Relaxed structures from a DFT study of these cases:
- W on Ga's site near the interface of amorphous Al2O3 on amorphous InGaZnO4
- W on Ga's site with added H near the interface of amorphous Al2O3 on amorphous InGaZnO4

They can include metastable forms and reference structures, such as a clean host or a free molecule. Learned potentials proposed many of the starting structures, and made any amorphous part.

A periodic cell (Al52Ga19HIn20O158WZn20, charge +1, net moment 1 μB), relaxed in HSE06:
271
Lattice="11 0 0 0 11 0 0 0 25.6374" pbc="T T T"
O 7.565 9.472 0.203
O 0.251 9.914 0.217
Ga 8.295 3.744 0.293
In 2.572 3.936 0.508
O 5.682 7.197 0.624
Zn 6.943 0.238 0.685
Zn 3.55 0.544 0.676
Ga 5.679 5.308 1.042
In 9.395 9.079 1.015
O 8.992 5.307 1.058
In 10.956 6.129 1.137
In 3.57 7.508 1.056
O 1.389 7.716 1.113
O 5.835 3.224 1.16
O 3.83 5.389 1.291
O 9.065 2.658 1.597
Zn 10.968 2.885 1.613
O 0.387 0.957 1.726
O 3.077 2.184 1.677
O 3.298 9.88 1.678
Zn 1.429 9.645 1.804
O 0.931 4.451 2.161
O 5.814 0.293 2.355
O 8.758 10.594 2.426
O 9.633 7.535 2.47
Ga 5.771 2.118 2.552
O 6.374 5.564 2.82
Zn 8.436 5.798 2.898
O 4.284 7.706 3.047
Ga 10.322 0.301 3.054
O 0.349 9.717 3.446
Ga 2.846 2.006 3.465
Zn 8.845 2.857 3.498
In 4.207 9.88 3.542
O 1.017 6.675 3.675
O 7.129 2.106 3.815
O 4.593 2.678 3.896
Zn 4.969 4.697 3.933
Ga 10.709 7.95 3.904
Ga 1.29 4.84 3.964
In 7.342 10.906 4.085
O 9.379 4.544 4.197
Zn 2.851 7.074 4.171
In 6.036 7.336 4.217
O 2.906 0.426 4.427
O 1.618 2.989 4.351
O 5.98 9.394 4.447
O 10.078 1.447 4.474
O 3.182 5.16 4.555
O 7.929 6.885 4.908
O 2.885 8.8 5.043
Zn 1.46 10.083 5.023
Ga 5.823 2.45 5.439
O 8.717 10.047 5.432
O 6.211 4.267 5.471
Zn 0.155 2.87 5.661
O 10.654 8.124 5.701
O 6.651 0.909 5.932
O 0.842 4.87 5.906
In 8.339 5.002 5.894
O 5.066 6.828 6.043
In 2.788 4.044 6.359
In 9.722 0.494 6.466
In 8.659 8.207 6.473
Zn 2.905 0.908 6.572
O 4.256 2.404 6.594
Zn 0.293 6.539 6.686
O 0.734 10.711 6.7
In 3.828 8.262 6.813
O 9.796 2.56 7.074
O 4.145 10.395 7.15
O 1.607 2.458 7.156
Zn 5.751 5.364 7.193
O 9.399 6.318 7.297
O 1.723 7.671 7.579
In 6.429 10.794 7.612
O 7.509 4.391 7.718
O 7.062 8.78 7.688
Ga 0.799 9.287 7.879
O 4.033 4.556 7.995
O 8.481 0.378 8.194
In 8.107 2.541 8.512
Ga 4.482 2.571 8.521
O 6.138 1.785 8.68
In 0.253 3.017 8.717
O 10.177 9.045 8.716
O 4.146 8.264 8.897
Zn 8.6 5.561 8.951
Ga 3.86 10.217 9.004
O 3.418 1.135 9.213
O 6.028 6.044 9.196
O 1.992 9.792 9.271
Zn 2.292 7.596 9.543
In 6.268 8.091 9.455
O 9.488 3.874 9.633
O 5.638 10.271 9.649
Ga 4.473 5.253 9.71
O 10.918 1.245 9.769
Zn 1.645 0.588 9.902
O 1.667 3.885 10.009
In 9.37 10.897 10.069
O 8.564 7.071 10.249
O 4.547 3.469 10.269
Ga 10.193 7.97 10.267
O 0.656 6.893 10.445
Zn 6.268 0.927 10.593
O 8.116 1.586 10.568
O 3.411 6.366 10.729
Ga 2.957 3.034 11.08
O 10.196 9.48 11.371
In 9.141 2.994 11.613
In 1.149 5.224 11.604
O 6.015 7.754 11.601
O 7.456 10.101 11.624
O 2.295 1.38 11.695
O 3.231 9.302 11.769
Zn 7.905 6.408 11.944
Ga 4.193 7.617 11.873
Zn 3.756 0.083 12.108
O 5.239 1.187 12.243
O 10.99 3.382 12.35
O 8.147 4.63 12.446
O 2.792 4.175 12.499
O 10.198 0.819 12.847
Ga 0.889 1.537 12.907
W 6.85 9.147 12.944
H 5.149 9.223 13.111
Ga 10.657 9.923 13.135
O 7.957 7.813 13.323
Ga 2.373 8.93 13.406
O 0.4 5.574 13.538
O 3.449 7.299 13.481
O 0.645 8.287 13.461
Ga 5.974 1.987 13.692
O 7.81 2.203 13.736
O 1.446 10.708 13.782
O 5.827 3.816 13.871
Zn 4.013 4.467 13.855
Al 7.716 4.082 14.079
Al 0.038 3.97 14.172
O 6.685 10.314 14.303
O 1.024 2.506 14.389
Al 0.56 6.935 14.593
O 9.528 9.999 14.584
In 9.27 1.115 14.886
O 9.404 3.761 14.884
O 7.427 5.539 15.101
O 3.108 9.225 15.105
O 5.353 1.478 15.405
O 4.084 5.64 15.424
Al 3.725 7.486 15.379
O 10.134 7.193 15.548
O 5.609 7.55 15.487
O 1.955 6.743 15.604
Al 1.911 10.406 15.659
O 3.091 3.412 15.795
Al 6.24 0.014 15.882
Al 5.8 5.77 15.902
O 0.669 4.285 16.026
Al 9.801 8.933 15.951
Al 1.393 2.511 16.131
Al 2.405 5.075 16.134
Al 8.576 6.504 16.114
O 2.227 0.98 16.286
O 7.883 0.389 16.356
O 8.2 8.269 16.421
O 0.436 9.624 16.369
O 10.53 1.905 16.503
Al 4.605 2.776 16.467
Al 9.783 3.586 16.728
O 5.739 4.118 16.794
O 5.487 9.784 16.842
Al 6.499 8.24 16.919
O 8.971 5.167 17.235
O 8.073 2.866 17.302
O 6.752 6.344 17.43
O 3.839 7.658 17.352
Al 7.276 4.402 17.65
O 2.689 10.152 17.683
Al 7.915 1.233 17.898
O 4.267 1.921 17.941
O 2.456 5.227 17.883
Al 4.146 9.291 17.879
O 1.551 2.597 18.052
Al 0.933 9.581 18.102
Al 2.611 1.024 18.158
Al 2.676 6.876 18.42
O 10.349 3.535 18.528
O 1.331 7.954 18.605
O 6.467 0.566 18.656
Al 10.901 1.81 18.685
Al 1.136 4.311 18.722
O 6.693 8.495 18.714
O 10.193 9.124 18.654
O 0.869 0.226 18.831
O 9.335 0.875 18.847
O 0.117 5.762 18.983
Al 7.205 6.814 19.189
Al 9.447 5.066 19.263
Al 10.671 7.463 19.344
O 7.484 4.733 19.379
O 8.934 6.85 19.39
Al 5.087 1.509 19.499
O 4.523 9.343 19.651
Al 9.471 10.334 19.701
Al 6.355 9.961 19.808
O 3.324 0.868 19.894
O 3.448 6.729 19.993
O 1.905 4.239 20.381
O 5.938 6.385 20.361
O 0.482 1.935 20.457
O 5.963 2.801 20.467
O 7.969 10.181 20.51
Al 0.97 0.213 20.742
Al 6.156 4.622 20.804
Al 4.838 7.762 20.759
O 5.553 0.348 20.888
O 2.038 9.763 20.863
O 9.774 4.694 20.977
Al 3.735 10.452 20.971
Al 2.955 5.475 21.117
O 0.087 7.487 21.065
O 10.425 10.424 21.125
Al 1.318 2.999 21.514
O 6.199 8.78 21.451
O 4.383 4.572 21.673
Al 6.589 1.658 21.823
Al 0.056 5.778 21.841
Al 1.648 8.183 21.797
O 3.606 8.279 22.011
Al 7.585 9.62 22.141
O 8.248 2.347 22.249
O 1.823 6.297 22.184
O 7.178 4.857 22.316
Al 8.857 4.199 22.41
O 2.704 2.451 22.521
O 0.999 0.495 22.551
O 0.466 3.994 22.653
O 3.861 10.936 22.769
Al 4.149 3.36 22.937
Al 10.602 10.258 22.896
O 6.989 0.109 23.004
O 9.053 9.079 22.991
O 5.601 2.375 23.14
O 9.776 5.926 23.109
Al 2.47 0.855 23.325
O 0.768 8.884 23.286
O 5.026 6.474 23.588
Al 4.145 7.942 23.634
Al 6.567 5.771 23.71
Al 5.352 10.853 23.736
Al 9.276 7.461 23.755
Al 8.691 1.723 23.863
O 9.985 0.538 24.186
O 9.316 3.531 24.195
O 7.577 7.17 24.182
O 5.364 9.146 24.235
Al 0.099 3.935 24.335
O 4.057 3.466 24.7
O 2.836 8.085 24.774
O 2.141 0.529 24.98
Al 5.71 2.633 25.027
Al 1.038 8.402 25.008
O 6.686 4.621 25.095
O 5.198 0.806 25.238
O 7.497 1.961 25.172
O 1.008 5.133 25.218
O 10.273 7.662 25.211
Al 6.548 8.226 25.177
O 0.582 2.572 25.336
Al 0.431 0.747 25.495
